Relaxed structures: Ibam V6Si5(010) on Pm-3m ScAl3(111)

4 cells of V6Si5(010) on 5 of ScAl3(111), with [001] along [1-21]; the film is strained by +4.2% and −3.0% in the plane and +0.3% along its normal. The learned potential PET-MAD placed the film on the substrate, for up to three pairs of terminations. DFT then relaxed up to 6 Å on each side of the interface, with the rest of the substrate held and the rest of the film rigid, and the same atoms of each slab alone.

The interface (75 Al, 25 Sc, 80 Si and 96 V atoms), relaxed in r2SCAN+rVV10:
276
Lattice="0 9.9926 0 -14.423 -4.9963 0 0 0 40.32" pbc="T T F"
Al -12.965 -4.149 7.09
Al -11.54 -1.688 7.091
Al -5.771 -1.688 7.091
Al -13.001 0.847 7.091
Al -10.08 0.848 7.09
Al -7.231 0.847 7.091
Al -4.311 0.848 7.09
Al -1.462 0.847 7.091
Al -8.656 3.308 7.091
Al -2.887 3.308 7.091
Al -10.116 5.843 7.091
Al -7.195 5.844 7.09
Al -4.347 5.843 7.091
Al -1.426 5.844 7.09
Al -0.002 8.304 7.091
Sc -8.659 -1.661 7.176
Sc -11.543 3.335 7.176
Sc -5.774 3.335 7.176
Sc -0.005 3.335 7.176
Sc -2.889 8.331 7.176
Al -12.972 -2.502 9.492
Al -10.109 -2.502 9.491
Al -8.657 0.013 9.49
Al -2.888 0.013 9.49
Al -12.994 2.494 9.491
Al -10.088 2.494 9.492
Al -7.224 2.494 9.491
Al -4.318 2.494 9.492
Al -1.455 2.494 9.491
Al -11.541 5.01 9.49
Al -5.772 5.01 9.49
Al -0.003 5.01 9.49
Al -7.203 7.49 9.492
Al -4.34 7.49 9.491
Al -1.434 7.49 9.492
Sc -11.541 0.001 9.554
Sc -5.772 0.001 9.554
Sc -0.003 0.001 9.554
Sc -8.657 4.997 9.554
Sc -2.888 4.997 9.554
Sc -11.538 -3.331 11.871
Al -12.981 -0.833 11.871
Al -10.096 -0.833 11.871
Al -7.212 -0.833 11.871
Al -4.327 -0.833 11.871
Al -11.538 1.665 11.871
Sc -8.654 1.665 11.871
Al -5.769 1.665 11.871
Sc -2.885 1.665 11.871
Al 0 1.665 11.871
Al -12.981 4.164 11.871
Al -10.096 4.164 11.871
Al -7.212 4.164 11.871
Al -4.327 4.164 11.871
Al -1.442 4.164 11.871
Al -8.654 6.662 11.871
Sc -5.769 6.662 11.871
Al -2.885 6.662 11.871
Sc 0 6.662 11.871
Al -1.442 9.16 11.871
Al -12.941 -4.122 14.188
Al -5.784 -1.705 14.208
Al -11.539 -1.615 14.2
Al -10.082 0.844 14.219
Al -7.197 0.801 14.193
Al -1.444 0.843 14.19
Al -12.956 0.865 14.245
Al -8.664 3.315 14.207
Sc -5.795 3.328 14.217
Sc -11.504 3.352 14.248
Sc -0.021 3.355 14.223
Al -10.112 5.844 14.25
Al -7.256 5.811 14.241
Al -1.483 5.834 14.224
Al 0 8.348 14.181
Sc -8.679 -1.655 14.258
Al -4.313 0.839 14.277
Al -2.91 3.341 14.26
Al -4.35 5.845 14.309
Sc -2.913 8.348 14.354
Sc -14.35 -4.926 16.439
Al -12.932 -2.334 16.508
Sc -5.79 -0.095 16.537
Al -7.222 2.385 16.493
Al -13.009 2.607 16.506
Al -1.26 7.426 16.456
Al -8.651 -0.043 16.604
Al -14.305 0.053 16.616
Sc -11.401 0.135 16.64
Al -1.463 2.402 16.584
Sc -8.806 4.86 16.617
Al -11.541 5.21 16.589
Al -7.356 7.348 16.563
Al -4.291 2.538 16.655
Al -5.835 4.909 16.653
Sc -2.793 4.953 16.716
Al -2.861 0.071 17.323
Al -10.106 -2.425 17.563
Al -10.109 2.517 17.798
Al -3.299 7.524 17.973
Si -12.938 -3.77 18.579
Si -7.348 -1.179 18.623
Si -13.004 1.215 18.636
Si -5.611 1.684 18.642
Si -7.249 3.881 18.633
Si -5.633 6.651 18.618
Si -0.312 8.57 18.599
Si -0.414 3.665 18.653
V -12.155 3.762 18.713
V -8.117 1.313 18.769
V -12.255 -1.291 18.857
V -1.057 1.199 18.935
V -4.66 4.136 18.931
V -1.217 6.124 18.868
V -8.133 6.338 18.886
V -4.842 -0.838 19.018
V -10.988 -3.628 20.125
V -9.347 -1.161 20.121
V -11.034 1.276 20.149
V -9.276 3.901 20.124
V -3.798 6.254 20.245
V -2.191 8.959 20.179
V -3.773 1.31 20.259
V -2.196 3.831 20.273
V -6.55 0.165 20.641
V -13.783 2.527 20.626
V -13.812 5.024 20.617
V -13.776 -2.456 20.653
V -13.824 0.034 20.673
V -6.589 2.647 20.703
V -6.519 5.16 20.658
V -6.581 7.64 20.724
Si -8.728 1.358 21.111
Si -11.623 3.813 21.08
Si -11.65 -1.171 21.16
Si -1.475 1.348 21.241
Si -8.698 6.349 21.189
Si -1.495 6.332 21.219
Si -4.456 -1.162 21.271
Si -4.469 3.822 21.264
Si -12.359 -3.693 22.264
Si -8.016 -1.111 22.275
Si -12.368 1.324 22.275
Si -5.162 1.365 22.316
Si -0.779 3.813 22.31
Si -7.998 3.889 22.284
Si -5.159 6.365 22.325
Si -0.778 8.801 22.284
V -10.19 -2.406 22.715
V -10.184 0.098 22.687
V -2.963 0.093 22.725
V -10.185 2.593 22.702
V -2.964 2.591 22.749
V -10.19 5.078 22.686
V -2.974 5.09 22.733
V -2.963 7.583 22.743
V -12.969 -1.174 23.424
V -5.793 -1.137 23.45
V -7.406 1.365 23.405
V -12.956 3.817 23.387
V -0.17 6.317 23.435
V -7.393 6.353 23.438
V -0.159 1.315 23.45
V -5.778 3.856 23.459
V -11.97 -3.657 24.634
V -8.394 -1.157 24.633
V -11.97 1.339 24.634
V -4.758 1.339 24.634
V -8.394 3.84 24.633
V -1.182 3.84 24.633
V -4.758 6.336 24.634
V -1.182 8.836 24.633
Si -10.854 -1.133 24.69
Si -3.643 -1.133 24.69
Si -9.512 1.317 24.689
Si -2.301 1.317 24.689
Si -10.854 3.863 24.69
Si -3.643 3.863 24.69
Si -9.512 6.313 24.689
Si -2.301 6.313 24.689
Si -13.788 -2.406 25.695
Si -13.786 0.091 25.698
Si -6.575 0.091 25.698
Si -13.788 2.59 25.695
Si -6.576 2.59 25.695
Si -13.786 5.087 25.698
Si -6.575 5.087 25.698
Si -6.576 7.586 25.695
Si -10.853 -3.632 26.701
Si -9.513 -1.184 26.7
Si -10.853 1.364 26.701
Si -3.641 1.364 26.701
Si -9.513 3.812 26.7
Si -2.302 3.812 26.7
Si -3.641 6.36 26.701
Si -2.302 8.809 26.7
V -11.969 -1.162 26.759
V -4.757 -1.162 26.759
V -8.394 1.339 26.755
V -1.183 1.339 26.755
V -11.969 3.835 26.759
V -4.757 3.835 26.759
V -8.394 6.335 26.755
V -1.183 6.335 26.755
V -12.988 -3.657 27.965
V -7.378 -1.156 27.965
V -12.988 1.339 27.965
V -5.777 1.339 27.965
V -7.378 3.84 27.965
V -0.167 3.84 27.965
V -5.777 6.335 27.965
V -0.167 8.837 27.965
V -10.184 -2.409 28.673
V -10.182 0.089 28.657
V -2.971 0.089 28.657
V -10.184 2.587 28.673
V -2.972 2.587 28.673
V -10.182 5.085 28.657
V -2.971 5.085 28.657
V -2.972 7.583 28.673
Si -12.375 -1.152 29.095
Si -5.164 -1.152 29.095
Si -7.99 1.331 29.092
Si -0.778 1.331 29.092
Si -12.375 3.844 29.095
Si -5.164 3.844 29.095
Si -7.99 6.328 29.092
Si -0.778 6.328 29.092
Si -11.673 -3.668 30.198
Si -8.694 -1.154 30.201
Si -11.673 1.328 30.198
Si -4.461 1.328 30.198
Si -8.694 3.842 30.201
Si -1.483 3.842 30.201
Si -4.461 6.324 30.198
Si -1.483 8.839 30.201
V -13.789 -2.411 30.739
V -13.789 2.586 30.739
V -6.578 2.586 30.739
V -6.578 7.582 30.739
V -13.791 0.09 30.768
V -6.579 0.09 30.768
V -13.791 5.087 30.768
V -6.579 5.087 30.768
V -11.016 -1.158 31.168
V -3.805 -1.158 31.168
V -9.35 1.34 31.161
V -2.138 1.34 31.161
V -11.016 3.838 31.168
V -3.805 3.838 31.168
V -9.35 6.336 31.161
V -2.138 6.336 31.161
V -12.1 -3.673 32.572
V -8.263 -1.146 32.576
V -12.1 1.323 32.572
V -4.888 1.323 32.572
V -8.263 3.85 32.576
V -1.052 3.85 32.576
V -4.888 6.32 32.572
V -1.052 8.846 32.576
Si -12.901 -1.191 32.789
Si -5.69 -1.191 32.789
Si -7.472 1.374 32.79
Si -0.26 1.374 32.79
Si -12.901 3.805 32.789
Si -5.69 3.805 32.789
Si -7.472 6.37 32.79
Si -0.26 6.37 32.79
Si -10.18 -2.411 33.259
Si -10.178 0.092 33.282
Si -2.967 0.091 33.282
Si -10.18 2.585 33.259
Si -2.968 2.585 33.259
Si -10.178 5.088 33.282
Si -2.967 5.088 33.282
Si -2.968 7.582 33.259

The strained slab of Ibam V6Si5(010) alone (80 Si and 96 V atoms), relaxed in r2SCAN+rVV10:
176
Lattice="0 9.9926 0 -14.423 -4.9963 0 0 0 28" pbc="T T F"
Si -12.933 -3.273 6.653
Si -7.458 -1.533 6.653
Si -12.935 1.722 6.652
Si -5.722 1.723 6.653
Si -7.457 3.464 6.653
Si -0.244 3.465 6.652
Si -5.721 6.719 6.652
Si -0.246 8.46 6.653
V -12.29 -0.72 6.933
V -5.087 -0.719 6.931
V -8.091 0.908 6.93
V -0.878 0.909 6.93
V -12.301 4.278 6.928
V -5.085 4.279 6.93
V -8.093 5.906 6.932
V -0.887 5.906 6.933
V -11.083 -3.681 8.279
V -9.308 -1.121 8.278
V -11.086 1.305 8.278
V -3.873 1.31 8.279
V -9.304 3.879 8.278
V -2.093 3.881 8.278
V -3.871 6.306 8.278
V -2.095 8.87 8.279
V -13.801 0.095 8.638
V -6.59 0.095 8.64
V -13.801 5.091 8.641
V -6.589 5.091 8.64
V -13.801 -2.403 8.873
V -13.8 2.594 8.873
V -6.589 2.593 8.873
V -6.589 7.59 8.872
Si -11.654 -1.153 9.195
Si -4.441 -1.152 9.191
Si -8.739 1.343 9.19
Si -1.527 1.342 9.19
Si -11.651 3.845 9.189
Si -4.44 3.844 9.191
Si -8.738 6.339 9.193
Si -1.525 6.34 9.194
Si -12.385 -3.702 10.375
Si -8.006 -1.105 10.374
Si -12.386 1.294 10.375
Si -5.174 1.294 10.375
Si -8.005 3.892 10.375
Si -0.793 3.892 10.374
Si -5.173 6.291 10.375
Si -0.794 8.888 10.374
V -2.984 0.095 10.75
V -10.195 5.091 10.75
V -10.195 -2.403 10.768
V -10.195 0.095 10.75
V -10.196 2.594 10.767
V -2.984 2.593 10.767
V -2.983 5.091 10.75
V -2.984 7.59 10.768
V -12.983 -1.172 11.481
V -5.772 -1.172 11.48
V -7.407 1.362 11.481
V -0.196 1.361 11.481
V -12.983 3.825 11.479
V -5.771 3.824 11.48
V -7.407 6.358 11.481
V -0.196 6.359 11.482
V -11.982 -3.653 12.694
V -8.406 -1.153 12.693
Si -10.867 -1.129 12.749
Si -3.655 -1.129 12.749
V -11.982 1.343 12.694
Si -9.525 1.321 12.749
V -4.771 1.343 12.694
Si -2.313 1.321 12.749
V -8.406 3.844 12.693
V -1.195 3.844 12.693
Si -10.867 3.867 12.749
Si -3.655 3.867 12.749
Si -9.525 6.317 12.749
V -4.771 6.34 12.694
Si -2.313 6.317 12.749
V -1.195 8.84 12.693
Si -13.8 -2.402 13.755
Si -13.799 0.095 13.758
Si -6.587 0.095 13.758
Si -13.8 2.594 13.755
Si -6.588 2.594 13.755
Si -13.799 5.091 13.758
Si -6.587 5.091 13.758
Si -6.588 7.59 13.755
Si -10.865 -3.629 14.76
V -11.981 -1.158 14.818
Si -9.526 -1.18 14.759
V -4.77 -1.158 14.818
V -8.407 1.343 14.815
V -1.195 1.343 14.815
Si -10.865 1.368 14.76
Si -3.654 1.368 14.76
V -11.981 3.838 14.818
Si -9.526 3.816 14.759
V -4.77 3.838 14.818
Si -2.314 3.816 14.759
V -8.407 6.339 14.815
V -1.195 6.339 14.815
Si -3.654 6.364 14.76
Si -2.314 8.812 14.759
V -13.001 -3.654 16.025
V -7.391 -1.152 16.025
V -13.001 1.343 16.025
V -5.789 1.343 16.025
V -7.391 3.844 16.025
V -0.179 3.844 16.025
V -5.789 6.339 16.025
V -0.179 8.841 16.025
V -10.196 -2.405 16.733
V -10.195 0.093 16.716
V -2.983 0.093 16.716
V -10.196 2.591 16.733
V -2.985 2.591 16.733
V -10.195 5.089 16.716
V -2.983 5.089 16.716
V -2.985 7.587 16.733
Si -12.388 -1.148 17.154
Si -5.176 -1.148 17.154
Si -8.002 1.335 17.152
Si -0.791 1.335 17.152
Si -12.388 3.848 17.154
Si -5.176 3.848 17.154
Si -8.002 6.332 17.152
Si -0.791 6.332 17.152
Si -11.685 -3.664 18.258
Si -8.707 -1.15 18.26
Si -11.685 1.332 18.258
Si -4.474 1.332 18.258
Si -8.707 3.846 18.26
Si -1.495 3.846 18.26
Si -4.474 6.328 18.258
Si -1.495 8.843 18.26
V -13.802 -2.407 18.798
V -13.803 0.094 18.828
V -6.592 0.094 18.828
V -13.802 2.59 18.798
V -6.59 2.59 18.798
V -13.803 5.09 18.828
V -6.592 5.09 18.828
V -6.59 7.586 18.798
V -11.029 -1.154 19.227
V -3.817 -1.154 19.227
V -9.362 1.344 19.22
V -2.151 1.344 19.22
V -11.029 3.842 19.227
V -3.817 3.842 19.227
V -9.362 6.34 19.22
V -2.151 6.34 19.22
V -12.112 -3.669 20.632
V -8.276 -1.143 20.636
V -12.112 1.327 20.632
V -4.901 1.327 20.632
V -8.276 3.854 20.636
V -1.064 3.854 20.636
V -4.901 6.324 20.632
V -1.064 8.85 20.636
Si -12.914 -1.187 20.849
Si -5.702 -1.188 20.849
Si -7.484 1.378 20.849
Si -0.273 1.378 20.849
Si -12.914 3.809 20.849
Si -5.702 3.809 20.849
Si -7.484 6.374 20.849
Si -0.273 6.374 20.849
Si -10.192 -2.407 21.319
Si -10.191 0.095 21.342
Si -2.979 0.095 21.342
Si -10.192 2.589 21.319
Si -2.981 2.589 21.319
Si -10.191 5.092 21.342
Si -2.979 5.092 21.342
Si -2.981 7.586 21.319

The interface (75 Al, 25 Sc, 80 Si and 96 V atoms), relaxed in r2SCAN+rVV10:
276
Lattice="0 9.9926 0 -14.423 -4.9963 0 0 0 40.32" pbc="T T F"
Al -12.965 -4.149 7.029
Al -11.54 -1.688 7.03
Al -5.771 -1.688 7.03
Al -13.001 0.847 7.031
Al -10.08 0.848 7.029
Al -7.231 0.847 7.031
Al -4.311 0.848 7.029
Al -1.462 0.847 7.031
Al -8.656 3.308 7.03
Al -2.887 3.308 7.03
Al -10.116 5.843 7.031
Al -7.195 5.844 7.029
Al -4.347 5.843 7.031
Al -1.426 5.844 7.029
Al -0.002 8.304 7.03
Sc -8.659 -1.661 7.116
Sc -11.543 3.335 7.116
Sc -5.774 3.335 7.116
Sc -0.005 3.335 7.116
Sc -2.889 8.331 7.116
Al -12.972 -2.502 9.431
Al -10.109 -2.502 9.431
Al -8.657 0.013 9.43
Al -2.888 0.013 9.43
Al -12.994 2.494 9.431
Al -10.088 2.494 9.431
Al -7.224 2.494 9.431
Al -4.318 2.494 9.431
Al -1.455 2.494 9.431
Al -11.541 5.01 9.43
Al -5.772 5.01 9.43
Al -0.003 5.01 9.43
Al -7.203 7.49 9.431
Al -4.34 7.49 9.431
Al -1.434 7.49 9.431
Sc -11.541 0.001 9.493
Sc -5.772 0.001 9.493
Sc -0.003 0.001 9.493
Sc -8.657 4.997 9.493
Sc -2.888 4.997 9.493
Sc -11.538 -3.331 11.81
Al -12.981 -0.833 11.81
Al -10.096 -0.833 11.81
Al -7.212 -0.833 11.81
Al -4.327 -0.833 11.81
Al -11.538 1.665 11.81
Sc -8.654 1.665 11.81
Al -5.769 1.665 11.81
Sc -2.885 1.665 11.81
Al 0 1.665 11.81
Al -12.981 4.164 11.81
Al -10.096 4.164 11.81
Al -7.212 4.164 11.81
Al -4.327 4.164 11.81
Al -1.442 4.164 11.81
Al -8.654 6.662 11.81
Sc -5.769 6.662 11.81
Al -2.885 6.662 11.81
Sc 0 6.662 11.81
Al -1.442 9.16 11.81
Al -5.773 -1.653 14.098
Al -7.199 0.833 14.126
Al -4.259 0.842 14.133
Sc -5.719 3.314 14.15
Al -2.859 3.357 14.087
Al -4.378 5.835 14.12
Al -1.441 5.817 14.145
Sc -2.947 8.306 14.121
Al -13.011 -4.191 14.247
Al -11.514 -1.671 14.23
Sc -14.389 -1.645 14.176
Sc -8.632 -1.636 14.172
Al -12.973 0.827 14.163
Al -1.405 0.813 14.18
Al -10.076 0.852 14.185
Sc -11.561 3.336 14.23
Al -8.664 3.356 14.21
Al -7.266 5.795 14.161
Al -0.027 8.327 14.226
Al -10.1 5.834 14.275
Al -7.035 7.432 16.349
Sc -5.62 -0.043 16.386
Al -2.805 0.02 16.445
Al -7.073 2.359 16.364
Al -1.609 2.558 16.35
Al -5.852 4.945 16.44
Sc -3.059 4.969 16.382
Al -1.594 7.431 16.359
Al -13.036 -2.595 16.554
Al -9.969 -2.321 16.59
Sc -11.537 -0.012 16.557
Al -13.098 2.285 16.556
Al -10.071 2.563 16.566
Al -4.35 2.471 16.688
Al -4.341 7.453 16.684
Al -11.544 4.94 16.783
Sc -8.605 5.037 16.829
Sc -0.049 9.868 16.831
Al -8.241 0.027 17.648
Al -0.419 4.865 17.591
Si -8.147 -2.577 18.519
Si -0.615 2.214 18.506
Si -8.085 2.683 18.5
Si -0.522 7.476 18.509
Si -12.473 -1.415 18.721
Si -3.526 1.093 18.71
Si -10.587 1.355 18.723
Si -5.124 3.851 18.718
Si -10.559 6.325 18.735
Si -5.185 -1.17 18.769
Si -12.513 3.597 18.756
V -2.533 3.614 18.845
Si -3.416 6.129 18.759
V -6.06 6.261 18.769
V -2.558 8.704 18.834
V -6.128 1.313 18.856
V -13.075 -3.908 19.031
V -13.095 1.098 19.03
V -9.983 -1.168 19.06
V -10.008 3.859 19.072
V -14.325 -1.201 20.334
V -7.12 -1.2 20.338
V -8.758 1.135 20.354
V -1.599 1.079 20.378
V -7.067 3.828 20.371
V -14.313 3.856 20.396
V -8.772 6.057 20.399
V -1.528 6.126 20.361
V -4.328 2.468 20.734
V -4.323 7.463 20.712
V -11.534 -2.537 20.784
V -11.535 -0.037 20.812
V -4.324 -0.03 20.807
V -11.541 2.467 20.804
V -11.536 4.956 20.829
V -4.319 4.962 20.803
Si -6.444 1.243 21.285
Si -2.206 3.684 21.281
Si -6.438 6.253 21.256
Si -2.211 8.658 21.285
Si -13.67 -3.755 21.353
Si -9.414 -1.288 21.366
Si -13.656 1.218 21.352
Si -9.405 3.677 21.371
Si -12.962 -1.297 22.438
Si -5.726 -1.305 22.424
Si -10.114 1.224 22.447
Si -2.942 1.236 22.445
Si -5.713 3.697 22.438
Si -2.926 6.232 22.43
Si -12.952 3.698 22.459
Si -10.127 6.225 22.461
V -7.91 -0.03 22.847
V -0.738 -0.044 22.849
V -7.91 4.971 22.847
V -0.735 4.953 22.847
V -7.915 -2.534 22.863
V -7.908 2.464 22.873
V -0.741 2.459 22.869
V -0.731 7.452 22.868
V -12.353 -3.792 23.586
V -10.732 -1.279 23.58
V -12.347 1.206 23.574
V -5.152 1.207 23.569
V -10.727 3.725 23.589
V -3.501 3.723 23.564
V -5.155 6.211 23.55
V -3.499 8.704 23.553
V -13.354 -1.284 24.777
Si -8.602 -1.261 24.833
V -6.142 -1.284 24.777
V -9.718 1.212 24.778
Si -7.261 1.189 24.833
V -2.507 1.211 24.778
Si -0.049 1.189 24.833
V -13.354 3.712 24.777
Si -8.602 3.735 24.833
V -6.142 3.712 24.777
Si -1.391 3.735 24.833
V -9.718 6.208 24.778
Si -7.261 6.185 24.833
V -2.507 6.208 24.778
Si -0.049 6.185 24.833
Si -1.391 8.731 24.833
Si -11.536 -2.534 25.838
Si -11.534 -0.037 25.842
Si -4.323 -0.037 25.842
Si -11.536 2.462 25.838
Si -4.324 2.462 25.838
Si -11.534 4.959 25.842
Si -4.323 4.959 25.842
Si -4.324 7.458 25.838
Si -7.262 -1.312 26.843
Si -8.601 1.236 26.844
Si -1.39 1.236 26.844
Si -7.262 3.684 26.843
Si -0.05 3.684 26.843
Si -8.601 6.232 26.844
Si -1.39 6.232 26.844
Si -0.05 8.681 26.843
V -13.354 -3.785 26.899
V -9.717 -1.29 26.902
V -13.354 1.211 26.899
V -6.143 1.211 26.899
V -9.717 3.707 26.902
V -2.506 3.707 26.902
V -6.143 6.207 26.899
V -2.506 8.703 26.902
V -12.338 -1.284 28.109
V -5.126 -1.284 28.109
V -10.737 1.211 28.109
V -3.525 1.211 28.109
V -12.338 3.712 28.109
V -5.126 3.712 28.109
V -10.737 6.207 28.109
V -3.525 6.207 28.109
V -7.932 -2.537 28.814
V -7.931 -0.039 28.811
V -0.72 -0.039 28.811
V -7.932 2.459 28.814
V -0.72 2.459 28.814
V -7.931 4.957 28.811
V -0.72 4.957 28.811
V -0.72 7.455 28.814
Si -12.959 -3.756 29.235
Si -10.115 -1.317 29.238
Si -12.959 1.24 29.235
Si -5.747 1.24 29.235
Si -10.115 3.679 29.238
Si -2.903 3.679 29.238
Si -5.747 6.236 29.235
Si -2.903 8.675 29.238
Si -13.667 -1.297 30.355
Si -6.455 -1.297 30.355
Si -9.409 1.216 30.355
Si -2.198 1.216 30.355
Si -13.667 3.699 30.355
Si -6.455 3.699 30.355
Si -9.409 6.212 30.355
Si -2.198 6.212 30.355
V -11.54 -0.04 30.793
V -4.328 -0.04 30.793
V -11.54 4.956 30.793
V -4.328 4.956 30.793
V -11.538 -2.539 30.959
V -11.538 2.457 30.959
V -4.326 2.457 30.959
V -4.326 7.454 30.959
V -14.289 -3.728 31.335
V -8.786 -1.341 31.343
V -14.289 1.268 31.335
V -7.078 1.268 31.335
V -8.786 3.656 31.343
V -1.575 3.656 31.343
V -7.078 6.264 31.335
V -1.575 8.652 31.343
V -13.264 -1.516 32.702
V -6.052 -1.516 32.702
V -9.811 1.431 32.702
V -2.599 1.431 32.702
V -13.264 3.48 32.702
V -6.052 3.48 32.702
V -9.811 6.427 32.702
V -2.599 6.427 32.702
Si -12.376 -4.035 32.923
Si -10.71 -1.037 32.922
Si -3.498 -1.038 32.922
Si -12.376 0.962 32.923
Si -5.165 0.962 32.923
Si -10.71 3.959 32.922
Si -3.498 3.959 32.922
Si -5.165 5.958 32.923
Si -7.921 -0.034 33.35
Si -0.709 -0.034 33.35
Si -7.921 4.963 33.35
Si -0.709 4.963 33.35

The strained slab of Ibam V6Si5(010) alone (80 Si and 96 V atoms), relaxed in r2SCAN+rVV10:
176
Lattice="0 9.9926 0 -14.423 -4.9963 0 0 0 28.8" pbc="T T F"
Si -8.214 -2.496 6.904
Si -0.44 2.43 6.904
Si -8.214 2.501 6.904
Si -0.44 7.426 6.904
Si -10.641 -3.425 7.244
Si -12.438 -1.638 7.243
Si -10.641 1.572 7.244
Si -12.438 3.358 7.243
Si -5.154 -0.921 7.299
Si -3.502 0.854 7.299
Si -5.154 4.075 7.299
Si -3.502 5.851 7.299
V -5.947 1.629 7.509
V -2.709 3.301 7.508
V -5.947 6.625 7.509
V -2.708 8.297 7.508
V -13.103 -4.159 7.553
V -9.975 -0.903 7.552
V -13.103 0.837 7.553
V -9.975 4.093 7.552
V -14.258 -1.196 8.922
V -7.09 -1.238 8.857
V -8.82 1.13 8.922
V -1.565 1.172 8.857
V -14.258 3.8 8.922
V -7.09 3.758 8.857
V -8.82 6.126 8.922
V -1.565 6.169 8.857
V -11.539 -0.033 9.336
V -4.327 2.465 9.275
V -11.539 4.963 9.336
V -4.327 7.461 9.275
V -11.539 -2.531 9.436
V -11.539 2.465 9.436
V -4.328 -0.033 9.508
V -4.328 4.963 9.508
Si -6.469 1.246 9.836
Si -2.186 3.685 9.836
Si -6.469 6.242 9.836
Si -2.186 8.681 9.836
Si -13.67 -3.767 9.867
Si -9.408 -1.295 9.866
Si -13.67 1.229 9.867
Si -9.408 3.701 9.866
Si -12.947 -1.263 11.013
Si -5.761 -1.331 10.985
Si -10.132 1.197 11.014
Si -2.894 1.265 10.985
Si -12.947 3.733 11.013
Si -5.761 3.665 10.985
Si -10.132 6.193 11.014
Si -2.894 6.261 10.985
V -7.933 -2.532 11.413
V -7.94 -0.027 11.397
V -0.716 -0.039 11.397
V -7.933 2.464 11.413
V -0.723 2.467 11.413
V -7.94 4.969 11.397
V -0.716 4.958 11.397
V -0.723 7.463 11.413
V -12.358 -3.776 12.119
V -10.72 -1.287 12.118
V -12.358 1.22 12.119
V -5.143 1.21 12.104
V -10.72 3.71 12.118
V -3.512 3.72 12.102
V -5.143 6.207 12.104
V -3.512 8.716 12.102
V -13.356 -1.281 13.328
V -6.145 -1.281 13.328
V -9.721 1.215 13.329
V -2.509 1.215 13.329
V -13.356 3.716 13.328
V -6.145 3.716 13.328
V -9.721 6.212 13.329
V -2.509 6.212 13.329
Si -8.605 -1.257 13.385
Si -7.263 1.193 13.384
Si -0.052 1.193 13.384
Si -8.605 3.739 13.385
Si -1.393 3.739 13.385
Si -7.263 6.189 13.384
Si -0.052 6.189 13.384
Si -1.393 8.735 13.385
Si -11.539 -2.53 14.39
Si -11.537 -0.033 14.393
Si -4.325 -0.033 14.393
Si -11.539 2.466 14.39
Si -4.327 2.466 14.39
Si -11.537 4.963 14.393
Si -4.325 4.963 14.393
Si -4.327 7.462 14.39
V -13.357 -3.782 15.45
Si -7.264 -1.308 15.395
V -13.357 1.215 15.45
Si -8.604 1.239 15.396
V -6.145 1.215 15.45
Si -1.392 1.24 15.396
Si -7.264 3.688 15.395
Si -0.053 3.688 15.395
Si -8.604 6.236 15.396
V -6.145 6.211 15.45
Si -1.392 6.236 15.396
Si -0.053 8.684 15.395
V -9.72 -1.286 15.454
V -9.72 3.71 15.454
V -2.508 3.71 15.454
V -2.508 8.707 15.454
V -12.341 -1.28 16.66
V -5.129 -1.28 16.66
V -10.739 1.215 16.66
V -3.528 1.215 16.66
V -12.341 3.716 16.66
V -5.129 3.716 16.66
V -10.739 6.211 16.66
V -3.528 6.211 16.66
V -7.934 -2.533 17.365
V -7.934 -0.036 17.363
V -0.722 -0.036 17.363
V -7.934 2.463 17.365
V -0.723 2.463 17.365
V -7.934 4.961 17.363
V -0.722 4.961 17.363
V -0.723 7.459 17.365
Si -12.961 -3.752 17.786
Si -10.117 -1.313 17.789
Si -12.961 1.244 17.786
Si -5.75 1.244 17.786
Si -10.117 3.683 17.789
Si -2.906 3.683 17.789
Si -5.75 6.24 17.786
Si -2.906 8.679 17.789
Si -13.669 -1.293 18.906
Si -6.458 -1.294 18.906
Si -9.412 1.22 18.906
Si -2.2 1.22 18.906
Si -13.669 3.703 18.906
Si -6.458 3.703 18.906
Si -9.412 6.216 18.906
Si -2.2 6.216 18.906
V -11.542 -0.036 19.345
V -4.331 -0.036 19.345
V -11.542 4.96 19.345
V -4.331 4.96 19.345
V -11.54 -2.535 19.51
V -11.54 2.461 19.51
V -4.329 2.461 19.51
V -4.329 7.457 19.51
V -14.292 -3.725 19.886
V -8.789 -1.337 19.894
V -14.292 1.272 19.886
V -7.08 1.272 19.886
V -8.789 3.66 19.894
V -1.577 3.66 19.894
V -7.08 6.268 19.886
V -1.577 8.656 19.894
V -13.267 -1.513 21.253
V -6.055 -1.513 21.253
V -9.813 1.435 21.253
V -2.602 1.435 21.253
V -13.267 3.484 21.253
V -6.055 3.484 21.253
V -9.813 6.431 21.253
V -2.602 6.431 21.253
Si -12.379 -4.031 21.474
Si -10.712 -1.034 21.474
Si -3.501 -1.034 21.474
Si -12.379 0.966 21.474
Si -5.167 0.966 21.474
Si -10.712 3.963 21.474
Si -3.501 3.963 21.474
Si -5.167 5.962 21.474
Si -7.923 -0.03 21.902
Si -0.712 -0.03 21.902
Si -7.923 4.966 21.902
Si -0.712 4.966 21.902
